Relaxed structures: Fm-3m CaF2(111) on R-3m MgAl2Se4(0001)

1 cell of CaF2(111) on 1 of MgAl2Se4(0001), with [01-1] along [1-210]; the film is strained by +1.0% and +1.0% in the plane and −0.9% along its normal. The learned potential PET-MAD placed the film on the substrate, for up to three pairs of terminations. DFT then relaxed up to 6 Å on each side of the interface, with the rest of the substrate held and the rest of the film rigid, and the same atoms of each slab alone.

The interface (4 Al, 6 Ca, 12 F, 2 Mg and 8 Se atoms), relaxed in r2SCAN+rVV10:
32
Lattice="3.8742 0 0 -1.9371 3.3551 0 0 0 56" pbc="T T F"
Se 1.94 1.104 7.017
Al 0.003 2.222 8.076
Se 0.001 2.236 10.36
Mg 1.937 1.118 11.794
Se 0 0 13.226
Al 0 0 15.511
Se 1.937 1.118 16.563
Se 0 0 19.882
Al 1.937 1.118 20.934
Se 1.937 1.118 23.219
Mg 0 0 24.651
Se -0.001 2.237 26.086
Al -0.008 2.241 28.37
Se 3.866 0.004 29.399
F -0.019 2.247 31.933
Ca 3.855 0.01 32.7
F 1.918 1.129 33.468
F 3.854 0.011 35.017
Ca 1.917 1.129 35.783
F -0.021 2.248 36.549
F 1.917 1.129 38.115
Ca -0.021 2.248 38.881
F 3.854 0.011 39.647
F -0.021 2.248 41.219
Ca 3.854 0.011 41.985
F 1.917 1.129 42.752
F 3.855 0.011 44.325
Ca 1.915 1.126 45.095
F -0.02 2.248 45.862
F 1.919 1.135 47.409
Ca -0.017 2.249 48.183
F 3.854 0.017 48.975

The strained slab of Fm-3m CaF2(111) alone (6 Ca and 12 F atoms), relaxed in r2SCAN+rVV10:
18
Lattice="3.8742 0 0 -1.9371 3.3551 0 0 0 30.24" pbc="T T F"
F -0.024 2.253 6.579
Ca 3.847 0.013 7.368
F 1.912 1.131 8.146
F 3.85 0.015 9.689
Ca 1.91 1.131 10.459
F -0.027 2.249 11.228
F 1.91 1.133 12.801
Ca -0.027 2.251 13.567
F 3.847 0.014 14.333
F -0.027 2.251 15.905
Ca 3.847 0.014 16.671
F 1.91 1.133 17.438
F 3.849 0.014 19.011
Ca 1.909 1.129 19.781
F -0.026 2.252 20.548
F 1.913 1.138 22.095
Ca -0.024 2.252 22.869
F 3.848 0.02 23.661
